Relaxed structures from a DFT study of these cases:
- an O vacancy with added F near the interface of amorphous HfO2 on amorphous InGa3Zn2O8
- an O vacancy near the interface of amorphous HfO2 on amorphous InGa3Zn2O8

They can include metastable forms and reference structures, such as a clean host or a free molecule. Learned potentials proposed many of the starting structures, and made any amorphous part.

A periodic cell (FGa30Hf40In10O159Zn20, charge +1), relaxed in HSE06:
260
Lattice="11 0 0 0 11 0 0 0 25.96" pbc="T T T"
O 6.287 8.415 0.004
Ga 0.887 4.851 0.167
O 0.665 1.343 0.383
Ga 1.81 9.371 0.561
O 4.52 5.756 0.734
O 4.296 10.995 0.656
O 10.295 5.845 0.919
O 0.5 8.098 0.851
O 3.445 8.472 0.903
Zn 4.78 1.892 1.003
In 9.774 2.451 1.107
O 7.737 9.969 1.288
Zn 7.316 0.854 1.703
O 1.837 5.514 1.656
O 7.187 5.86 1.704
Zn 7.081 7.976 1.775
In 9.798 9.804 1.831
O 1.048 10.379 1.951
Ga 1.413 1.294 2.143
O 6.231 2.628 2.142
Zn 5.708 4.587 2.081
Ga 4.499 9.784 2.093
O 3.16 2.033 2.189
Ga 0.517 6.772 2.259
O 0.596 3.028 2.388
In 3.468 6.774 2.447
O 9.014 7.777 2.353
O 9.354 0.865 2.469
O 8.913 3.74 2.547
Ga 8.892 5.629 2.543
Zn 2.624 3.85 2.702
O 5.212 8.087 2.859
O 5.776 0.056 2.97
O 1.724 7.854 3.14
O 4.224 4.927 3.374
O 10.593 5.796 3.535
O 3.342 10.175 3.478
Zn 7.559 2.886 3.621
Zn 4.051 1.015 3.711
Ga 1.51 9.659 3.729
Ga 0.148 4.069 3.877
O 10.276 9.645 3.977
O 1.154 0.757 4.08
O 8.186 6.054 4.308
In 10.064 0.79 4.502
In 9.023 7.971 4.495
Ga 6.728 10.655 4.468
O 1.882 4.286 4.558
Ga 5.417 7.892 4.716
O 7.07 8.892 4.687
O 7.997 0.973 4.938
O 3.457 6.919 4.888
O 10.23 2.965 5.023
O 6.601 3.575 5.097
Ga 3.438 5.076 5.154
O 3.668 1.976 5.272
Ga 7.193 5.21 5.551
O 1.582 9.312 5.583
O 5.873 6.452 5.718
O 5.833 0.24 5.968
In 1.88 1.277 6
Ga 2.736 8.044 6.125
Zn 5.044 2.93 6.154
O 4.544 8.71 6.351
O 9.693 7.915 6.456
O 10.762 0.332 6.562
Zn 10.979 9.332 6.681
Ga 7.389 1.13 6.752
Ga 10.406 3.415 6.789
O 4.044 4.549 6.834
Ga 4.702 10.402 7.115
O 1.017 2.659 7.29
O 7.885 5.217 7.287
O 10.479 5.157 7.287
O 2.985 0.029 7.379
Zn 5.621 7.238 7.421
O 6.257 2.333 7.578
O 9.035 2.353 7.553
Ga 9.052 6.646 7.62
O 2.002 7.452 7.703
O 8.235 10.786 7.777
Ga 9.841 0.671 8.171
Zn 0.881 5.918 8.223
O 7.352 7.683 8.229
O 5.707 10.44 8.64
In 7.628 3.622 8.661
O 0.356 9.803 8.676
Ga 4.183 4.693 8.756
Ga 7.371 9.446 8.847
O 4.493 6.675 8.899
Ga 2.146 10.353 8.876
Zn 1.782 2.648 8.975
Zn 5.382 1.588 9.225
O 3.736 2.923 9.197
O 10.129 6.912 9.214
Ga 2.789 7.42 9.444
O 5.969 4.655 9.58
O 2.313 5.504 9.574
O 3.39 9.199 9.588
O 1.897 0.789 9.954
O 9.844 1.027 10.001
Ga 10.646 8.675 10.001
O 7.112 2.083 10.084
O 8.866 9.349 10.117
In 6.232 6.651 10.231
O 8.81 4.173 10.43
O 6.317 8.83 10.488
O 1.273 7.832 10.622
O 1.091 3.196 10.685
Ga 9.476 5.888 10.675
Ga 4.784 9.933 10.684
O 4.72 0.754 10.826
Ga 8.252 0.972 10.993
Zn 0.424 0.355 11.062
O 8.072 6.876 11.182
In 3.178 2.026 11.278
Ga 1.766 4.871 11.318
Zn 7.182 3.497 11.555
O 10.891 5.323 11.684
Ga 7.856 8.845 11.652
O 3.382 4.039 11.8
In 10.272 3.094 11.854
O 5.031 6.61 11.939
O 10.961 9.554 11.866
O 7.551 10.734 12.144
O 4.401 9.414 12.401
O 8.345 2.144 12.481
Ga 1.03 8.039 12.513
Ga 4.657 4.997 12.621
O 10.858 1.221 12.672
O 2.007 6.311 12.839
O 2.585 1.024 12.977
O 6.105 3.945 13.012
Zn 5.586 8.089 13.16
O 0.897 3.632 13.322
O 7.493 8.304 13.345
O 10.499 7.357 13.443
Zn 10.221 10.494 13.405
Zn 3.28 10.302 13.585
F 9.35 4.398 13.676
Hf 0.233 5.485 13.867
Hf 7.198 0.813 14.025
O 1.989 8.627 14.071
Hf 1.237 1.856 14.221
Zn 8.847 7.514 14.444
O 4.293 5.201 14.473
O 8.748 10.693 14.631
Hf 3.132 6.929 14.704
O 5.421 1.871 14.807
O 4.891 7.896 14.966
Hf 5.706 3.881 15.106
O 0.4 10.971 15.123
O 6.109 10.492 15.237
O 10.532 2.403 15.303
O 1.648 5.669 15.324
O 8.024 2.1 15.38
O 3.102 10.625 15.495
O 2.446 2.572 15.622
O 7.296 4.942 15.641
O 10.133 5.691 15.63
Hf 9.135 3.91 15.88
Hf 9.642 0.821 16.07
O 8.012 7.804 16.142
Hf 1.453 9.489 16.182
Hf 4.684 0.6 16.287
Hf 6.19 8.727 16.378
O 2.632 7.69 16.573
O 10.945 8.015 16.7
O 5.373 3.93 17.094
Hf 0.691 6.131 17.063
O 0.109 3.945 17.153
Hf 1.972 3.056 17.425
O 10.126 10.33 17.447
O 5.504 7.176 17.582
O 4.823 9.766 17.566
O 6.086 1.155 17.666
O 8.511 4.246 17.73
Hf 6.861 5.566 17.785
Hf 9.131 8.44 17.773
O 3.592 1.779 17.903
O 9.495 1.809 17.871
O 7.454 9.619 17.915
O 2.161 9.997 17.919
O 2.284 4.976 18.009
Hf 3.652 8.095 18.397
O 1.075 1.595 18.52
O 8.249 6.788 18.69
Hf 5.364 2.779 18.827
Hf 10.105 3.595 18.939
O 10.785 5.729 18.912
O 1.685 7.547 19.046
Hf 10.249 0.402 19.177
Hf 2.781 0.396 19.347
Hf 6.601 10.989 19.295
O 6.176 4.698 19.441
O 10.136 8.392 19.564
O 3.865 6.456 19.672
O 7.027 2.072 19.838
Hf 1.818 5.658 19.938
O 4.748 0.912 19.995
O 3.484 9.428 20.032
O 8.52 10.785 20.101
O 0.889 3.815 20.194
O 0.876 10.721 20.21
O 8.939 4.479 20.314
O 10.009 2.028 20.427
O 4.253 3.42 20.428
Hf 9.471 6.466 20.456
Hf 0.921 8.733 20.572
O 6.256 9.771 20.939
O 2.453 1.554 21.091
Hf 4.76 5.326 21.172
Hf 7.602 3.301 21.321
O 0.417 6.738 21.298
O 8.11 7.68 21.34
Hf 0.66 2.256 21.517
O 2.695 5.581 21.752
Hf 8.195 9.625 21.816
Hf 4.464 9.047 21.858
Hf 4.265 2.002 22.015
O 6.642 4.932 21.999
O 5.333 7.182 22.004
O 10.345 9.429 21.967
O 2.349 8.414 22.081
O 6.259 2.156 22.524
O 9.131 5.709 22.51
O 4.299 10.959 22.528
O 8.731 2.795 22.913
O 4.266 3.965 22.898
Hf 7.255 6.7 22.97
O 0.528 3.46 23.089
Hf 1.684 6.768 23.086
O 0.491 0.93 23.216
O 7.187 8.748 23.452
O 8.744 10.739 23.494
Hf 9.716 4.332 23.829
Hf 10.741 10.149 23.776
O 3.203 1.7 24.007
O 0.421 8.209 23.993
O 4.282 8.916 24.01
Hf 7.125 2.227 24.431
O 3.132 6.355 24.41
O 0.331 5.783 24.483
O 5.81 5.977 24.476
Hf 3.962 10.851 24.56
O 6.119 0.319 24.706
Hf 1.311 2.173 24.672
Hf 4.173 4.491 24.779
O 8.456 6.728 24.759
O 8.059 3.986 24.993
O 1.935 10.31 24.96
Hf 7.538 9.945 25.128
O 5.446 3.017 25.412
Hf 10.227 7.353 25.386
Hf 4.647 7.464 25.374
O 10.704 3.487 25.511
O 2.355 3.825 25.454
O 9.654 9.426 25.5
Zn 7.264 5.524 25.8
O 8.247 1.349 25.897

A periodic cell (FGa30Hf40In10O159Zn20, charge +1), relaxed in HSE06:
260
Lattice="11 0 0 0 11 0 0 0 25.96" pbc="T T T"
O 6.247 8.42 0.011
Ga 0.855 4.852 0.166
O 0.637 1.348 0.405
Ga 1.79 9.375 0.564
O 4.5 5.753 0.731
O 4.287 10.994 0.663
O 10.267 5.851 0.927
O 0.457 8.121 0.857
O 3.422 8.466 0.908
Zn 4.768 1.893 0.998
In 9.76 2.444 1.112
O 7.721 9.969 1.282
O 1.815 5.521 1.649
Zn 7.3 0.85 1.692
O 7.175 5.855 1.7
Zn 7.067 7.973 1.77
In 9.785 9.801 1.827
O 1.044 10.382 1.961
O 6.219 2.625 2.14
Zn 5.696 4.584 2.072
Ga 4.491 9.776 2.091
Ga 1.407 1.295 2.152
O 3.153 2.033 2.191
Ga 0.502 6.78 2.255
O 0.593 3.032 2.399
In 3.456 6.769 2.446
O 8.998 7.783 2.351
O 9.344 0.857 2.473
O 8.909 3.738 2.55
Ga 8.886 5.627 2.53
Zn 2.608 3.852 2.696
O 5.207 8.079 2.857
O 5.775 0.05 2.975
O 1.717 7.85 3.14
O 4.217 4.917 3.367
O 10.587 5.802 3.538
O 3.341 10.169 3.481
Zn 7.55 2.888 3.607
Zn 4.053 1.011 3.703
Ga 1.509 9.653 3.731
Ga 0.147 4.077 3.884
O 10.285 9.636 3.98
O 1.16 0.753 4.088
O 8.183 6.052 4.298
In 10.075 0.785 4.501
In 9.032 7.961 4.494
Ga 6.737 10.644 4.463
O 1.882 4.286 4.566
Ga 5.427 7.874 4.707
O 7.076 8.88 4.687
O 8.018 0.948 4.948
O 3.467 6.905 4.885
O 10.241 2.96 5.03
O 6.612 3.564 5.096
Ga 3.449 5.06 5.153
O 3.682 1.959 5.277
Ga 7.209 5.198 5.547
O 1.6 9.302 5.589
O 5.887 6.438 5.718
O 5.858 0.229 5.973
In 1.9 1.25 6.007
Ga 2.753 8.03 6.125
Zn 5.067 2.905 6.153
O 4.562 8.693 6.345
O 9.713 7.902 6.456
O 10.79 0.32 6.571
Zn 10.997 9.322 6.682
Ga 7.423 1.098 6.756
Ga 10.443 3.4 6.793
O 4.065 4.526 6.83
Ga 4.73 10.379 7.109
O 1.047 2.638 7.305
O 10.527 5.144 7.289
O 7.93 5.197 7.271
O 3.019 0.013 7.385
Zn 5.655 7.242 7.412
O 6.301 2.317 7.574
O 9.079 2.336 7.565
Ga 9.11 6.612 7.613
O 2.045 7.428 7.711
O 8.28 10.774 7.801
Ga 9.886 0.666 8.186
Zn 0.932 5.894 8.234
O 7.391 7.652 8.243
O 5.75 10.396 8.624
In 7.673 3.607 8.652
Ga 4.233 4.675 8.746
O 0.407 9.78 8.679
O 4.541 6.655 8.889
Ga 7.428 9.422 8.855
Ga 2.192 10.331 8.884
Zn 1.828 2.628 8.981
Zn 5.455 1.549 9.201
O 3.786 2.9 9.191
O 10.185 6.888 9.215
Ga 2.844 7.393 9.448
O 6.018 4.64 9.568
O 2.363 5.477 9.59
O 3.436 9.175 9.593
O 1.95 0.768 9.965
O 9.91 1.012 10.023
Ga 10.706 8.649 10
O 7.173 2.056 10.085
O 8.936 9.328 10.13
In 6.307 6.646 10.198
O 8.876 4.155 10.397
O 6.41 8.836 10.492
O 1.322 7.796 10.628
O 1.158 3.164 10.71
Ga 9.538 5.862 10.674
Ga 4.849 9.9 10.668
O 4.807 0.72 10.798
Ga 8.31 0.954 11.009
Zn 0.481 0.334 11.085
In 3.279 1.997 11.24
O 8.134 6.85 11.183
Ga 1.83 4.84 11.34
Zn 7.256 3.487 11.536
O 10.932 5.265 11.712
Ga 7.938 8.817 11.669
O 3.456 4.006 11.8
In 10.339 3.068 11.853
O 5.063 6.646 11.877
O 0.038 9.54 11.876
O 7.679 10.72 12.209
O 4.501 9.373 12.38
O 8.437 2.154 12.463
Ga 1.094 8.01 12.513
Ga 4.718 5.03 12.553
O 10.948 1.208 12.732
O 2.746 0.937 12.936
O 2.061 6.272 12.851
O 6.235 4.097 12.963
Zn 5.673 8.056 13.171
O 1.023 3.606 13.364
O 10.566 7.334 13.437
O 7.58 8.268 13.358
Zn 10.313 10.426 13.44
Zn 3.425 10.215 13.616
F 9.508 4.265 13.759
Hf 0.295 5.47 13.888
Hf 7.353 0.778 14.087
Hf 1.42 1.806 14.138
O 2.071 8.591 14.065
O 4.351 5.24 14.413
Zn 8.895 7.442 14.503
O 5.651 2.011 14.705
Hf 3.193 6.916 14.727
O 8.894 10.67 14.721
Hf 5.821 4.008 15.043
O 4.92 7.938 14.964
O 0.551 10.905 15.071
O 8.364 2.115 15.335
O 6.112 10.606 15.261
O 1.692 5.63 15.375
O 2.855 2.329 15.521
O 3.286 10.531 15.524
O 7.419 4.996 15.631
O 10.143 5.768 15.61
O 0.094 2.359 15.655
Hf 9.212 3.946 15.974
Hf 9.87 0.831 16.11
Hf 4.566 0.962 16.119
O 7.972 7.846 16.145
Hf 1.546 9.454 16.165
Hf 6.176 8.835 16.425
O 2.691 7.666 16.596
O 10.984 8.049 16.677
O 5.431 3.939 17.021
Hf 0.715 6.171 17.108
Hf 1.804 2.981 17.172
O 0 4.094 17.194
O 5.499 7.162 17.541
O 10.168 10.35 17.47
O 5.931 1.189 17.593
Hf 9.143 8.464 17.741
O 8.474 4.242 17.771
Hf 6.858 5.603 17.801
O 9.495 1.824 17.88
O 3.497 1.887 17.892
O 4.955 9.683 17.903
O 7.513 9.688 17.862
O 2.176 10.046 17.89
O 2.22 4.814 18.02
Hf 3.686 8.066 18.438
O 1.035 1.689 18.485
O 8.258 6.822 18.68
Hf 5.281 2.824 18.796
Hf 10.085 3.621 19.001
O 10.773 5.751 18.953
O 1.665 7.49 18.984
Hf 10.102 0.387 19.23
Hf 6.42 10.93 19.202
Hf 2.697 0.467 19.313
O 6.114 4.733 19.424
O 10.145 8.427 19.538
O 3.843 6.435 19.668
O 6.919 2.077 19.788
Hf 1.792 5.606 19.936
O 4.64 0.914 19.965
O 3.278 9.404 20.082
O 8.38 10.787 20.085
O 0.799 10.764 20.171
O 0.776 3.846 20.317
O 8.886 4.51 20.334
O 9.927 2.029 20.45
O 4.221 3.431 20.444
Hf 9.466 6.505 20.471
Hf 0.972 8.754 20.52
O 6.148 9.751 20.904
O 2.387 1.578 21.104
Hf 4.734 5.326 21.195
Hf 7.543 3.276 21.285
O 0.416 6.781 21.28
O 8.058 7.691 21.321
Hf 0.59 2.232 21.552
O 2.663 5.591 21.753
Hf 8.103 9.635 21.791
Hf 4.386 9.053 21.87
O 10.28 9.459 21.924
Hf 4.213 2.008 22.012
O 6.624 4.928 21.992
O 5.283 7.187 22.007
O 2.291 8.435 22.135
O 6.218 2.153 22.512
O 9.129 5.756 22.527
O 4.254 10.968 22.529
O 8.691 2.804 22.888
O 4.234 3.97 22.906
Hf 7.222 6.706 22.965
O 0.498 3.445 23.12
Hf 1.635 6.773 23.085
O 0.442 0.92 23.241
O 7.125 8.749 23.44
O 8.674 10.742 23.473
Hf 10.663 10.139 23.737
Hf 9.686 4.331 23.816
O 3.171 1.709 24.012
O 0.356 8.21 23.982
O 4.251 8.926 24.014
Hf 7.1 2.231 24.418
O 3.091 6.357 24.414
O 0.292 5.788 24.492
O 5.776 5.981 24.468
Hf 3.934 10.861 24.566
O 6.093 0.328 24.707
Hf 1.281 2.166 24.688
Hf 4.137 4.493 24.787
O 8.404 6.76 24.77
O 8.025 4 24.968
O 1.928 10.321 24.975
Hf 7.496 9.936 25.122
O 5.422 3.022 25.41
Hf 10.183 7.361 25.388
Hf 4.612 7.465 25.365
O 10.666 3.492 25.516
O 2.323 3.821 25.466
O 9.605 9.431 25.481
Zn 7.228 5.529 25.792
O 8.223 1.37 25.895

A periodic cell (FGa30Hf40In10O160Zn20, charge -1), relaxed in r2SCAN:
261
Lattice="11 0 0 0 11 0 0 0 25.96" pbc="T T T"
O 6.358 8.386 0.05
Ga 0.949 4.859 0.168
O 0.662 1.316 0.367
Ga 1.877 9.33 0.573
O 4.333 10.974 0.684
O 4.561 5.723 0.787
O 0.565 8.062 0.849
O 10.353 5.84 0.939
O 3.506 8.436 0.945
Zn 4.83 1.872 0.992
In 9.781 2.433 1.077
O 7.777 9.94 1.366
Zn 7.349 0.843 1.735
O 1.886 5.503 1.69
O 7.234 5.84 1.728
Zn 7.144 7.947 1.808
In 9.864 9.783 1.831
O 1.112 10.362 1.949
Ga 1.449 1.288 2.114
Zn 5.745 4.563 2.095
Ga 4.555 9.761 2.108
O 3.206 2.017 2.179
O 6.268 2.616 2.163
Ga 0.556 6.764 2.277
O 0.638 3.017 2.384
O 9.083 7.748 2.377
O 9.407 0.855 2.468
In 3.51 6.756 2.496
O 8.959 3.723 2.56
Ga 8.943 5.614 2.559
Zn 2.67 3.829 2.7
O 5.283 8.067 2.882
O 5.823 0.052 2.98
O 1.748 7.855 3.172
O 4.274 4.882 3.404
O 3.408 10.152 3.507
Zn 7.607 2.872 3.633
O 10.639 5.784 3.566
Zn 4.095 1.008 3.711
Ga 1.56 9.669 3.744
Ga 0.193 4.049 3.878
O 10.35 9.642 3.988
O 1.224 0.759 4.069
O 8.226 6.044 4.325
In 10.13 0.798 4.497
In 9.1 7.956 4.512
Ga 6.793 10.659 4.47
O 1.922 4.239 4.574
Ga 5.493 7.898 4.73
O 7.145 8.897 4.717
O 8.059 0.99 4.927
O 3.484 6.882 4.891
O 10.259 2.967 5.036
O 6.646 3.559 5.106
Ga 3.478 5.036 5.173
O 3.72 1.988 5.265
Ga 7.238 5.194 5.571
O 1.652 9.329 5.6
O 5.917 6.441 5.725
O 5.892 0.269 5.953
In 1.928 1.295 6.019
Ga 2.774 8.02 6.125
Zn 5.094 2.919 6.171
O 4.59 8.705 6.33
O 10.843 0.355 6.546
O 9.767 7.922 6.471
Zn 0.047 9.342 6.683
Ga 7.487 1.141 6.757
Ga 10.443 3.423 6.805
O 4.096 4.538 6.847
Ga 4.75 10.405 7.081
O 1.064 2.691 7.316
O 7.94 5.205 7.299
O 10.532 5.171 7.294
O 3.046 0.046 7.391
Zn 5.659 7.238 7.421
O 6.333 2.341 7.571
O 9.097 2.336 7.578
Ga 9.111 6.646 7.63
O 2.024 7.455 7.703
O 8.337 10.778 7.763
Ga 9.955 0.639 8.207
O 7.41 7.676 8.201
Zn 0.908 5.91 8.302
O 5.798 10.431 8.57
In 7.686 3.629 8.711
O 0.388 9.877 8.65
Ga 4.188 4.694 8.782
Ga 7.436 9.444 8.828
O 4.528 6.691 8.879
Ga 2.204 10.388 8.905
Zn 1.738 2.719 9.04
Zn 5.489 1.524 9.144
O 3.753 2.897 9.134
O 10.185 6.935 9.213
Ga 2.834 7.424 9.438
O 5.982 4.651 9.568
O 2.357 5.493 9.598
O 3.455 9.212 9.577
O 1.952 0.832 9.969
O 9.92 1.039 10.038
Ga 10.698 8.75 10.003
O 7.153 2.091 10.105
O 8.91 9.375 10.108
In 6.301 6.652 10.191
O 8.806 4.199 10.492
O 6.38 8.836 10.453
O 1.323 7.874 10.563
O 4.831 0.722 10.729
Ga 9.525 5.905 10.684
Ga 4.848 9.906 10.704
O 1.1 3.199 10.772
Ga 8.299 0.95 10.974
Zn 0.514 0.556 11.178
In 3.364 2.068 11.161
O 8.123 6.907 11.165
Ga 1.815 4.872 11.451
Zn 7.206 3.488 11.646
O 3.514 4.088 11.697
O 10.938 5.385 11.691
Ga 7.902 8.847 11.664
O 0.079 9.669 11.765
O 5.109 6.678 11.895
In 10.287 3.165 12.076
O 7.585 10.723 12.133
O 4.51 9.45 12.429
O 8.391 2.095 12.482
Ga 1.129 8.099 12.452
Ga 4.729 5.076 12.594
O 2.056 6.386 12.804
O 2.921 1.068 12.922
O 0.098 1.34 12.908
O 6.067 3.923 13.069
Zn 5.664 8.095 13.183
O 1.242 3.87 13.321
O 10.558 7.509 13.366
O 7.566 8.28 13.356
Zn 10.319 10.419 13.362
Zn 3.346 10.278 13.636
O 9.636 4.264 13.785
Hf 0.155 5.619 13.883
Hf 7.379 0.859 14.039
O 2.118 8.7 13.952
Hf 1.77 2.162 14.099
O 4.223 5.347 14.384
Zn 8.939 7.599 14.531
O 8.838 10.7 14.583
Hf 3.08 7.027 14.705
O 5.709 1.911 14.89
O 4.86 7.964 14.937
O 0.257 10.431 15.037
Hf 5.367 3.876 15.193
O 8.526 2.136 15.251
O 6.136 10.502 15.254
O 3.172 2.91 15.434
O 1.57 5.8 15.363
O 3 10.814 15.521
O 9.949 6.024 15.596
O 0.645 1.994 15.732
O 7.086 4.917 15.655
Hf 8.976 4.137 15.767
Hf 9.954 0.787 15.989
O 7.947 7.941 16.137
Hf 4.701 0.661 16.248
Hf 1.436 9.6 16.315
Hf 6.098 8.728 16.377
O 2.618 7.828 16.602
O 10.95 4.143 16.91
O 10.908 8.174 16.853
Hf 1.846 3.073 17.112
Hf 0.647 6.276 17.118
O 5.324 3.872 17.201
O 9.37 10.448 17.422
O 5.414 7.08 17.518
O 4.672 9.811 17.494
O 9.657 1.938 17.688
O 8.425 4.254 17.719
O 0.882 10.911 17.687
O 5.931 1.036 17.78
O 3.384 1.774 17.817
Hf 8.983 8.465 17.824
Hf 6.785 5.497 17.873
O 2.136 4.849 18.018
O 7.15 9.342 18.18
Hf 3.691 7.91 18.532
O 8.18 6.763 18.731
O 0.964 2.185 18.769
Hf 5.264 2.686 18.896
Hf 10.116 3.659 18.854
O 10.725 5.729 18.899
Hf 10.213 0.5 18.963
O 1.658 7.364 18.97
O 2.483 9.642 19.272
Hf 5.946 10.528 19.271
Hf 2.415 0.678 19.35
O 6.123 4.622 19.536
O 10.143 8.442 19.544
O 3.835 6.242 19.695
O 6.852 1.984 19.909
O 4.806 8.883 19.908
O 4.412 0.83 20.005
Hf 1.769 5.559 19.988
F 8.649 10.667 20.11
O 9.731 2.057 20.331
O 8.859 4.509 20.252
Hf 0.939 8.843 20.441
O 0.612 10.996 20.373
O 4.172 3.361 20.487
O 0.589 3.977 20.515
Hf 9.489 6.45 20.463
O 2.301 1.686 21.206
Hf 7.658 3.195 21.233
Hf 4.789 5.223 21.232
O 0.472 6.839 21.282
O 6.43 10.088 21.279
O 8.104 7.67 21.354
Hf 0.419 2.202 21.504
O 2.698 5.55 21.802
O 2.535 8.453 21.889
Hf 4.646 8.989 21.919
Hf 8.257 9.598 21.939
O 6.707 4.845 22.047
O 10.393 9.425 22.03
Hf 4.192 1.952 22.053
O 5.394 7.089 22.106
O 9.215 5.692 22.472
O 4.2 10.914 22.54
O 6.218 2.133 22.556
O 8.765 2.76 22.911
O 4.275 3.945 22.941
Hf 7.322 6.602 22.973
Hf 1.787 6.85 23.03
O 0.48 3.396 23.149
O 0.484 0.911 23.264
O 7.344 8.662 23.562
O 8.777 10.766 23.571
Hf 9.736 4.33 23.846
Hf 10.788 10.142 23.821
O 0.527 8.223 24.013
O 3.228 1.693 24.057
O 4.373 8.888 24.079
Hf 7.152 2.164 24.382
O 3.198 6.362 24.416
O 0.426 5.78 24.463
O 5.886 5.923 24.541
Hf 3.984 10.827 24.573
O 6.128 0.268 24.698
Hf 1.322 2.186 24.655
Hf 4.213 4.465 24.811
O 8.579 6.517 24.753
O 1.981 10.274 24.977
O 8.111 3.869 25.054
Hf 7.579 9.951 25.201
O 5.489 2.981 25.42
Hf 10.303 7.31 25.363
Hf 4.723 7.418 25.411
O 10.741 3.514 25.546
O 2.402 3.812 25.495
O 9.682 9.363 25.534
Zn 7.322 5.418 25.839
O 8.247 1.24 25.911
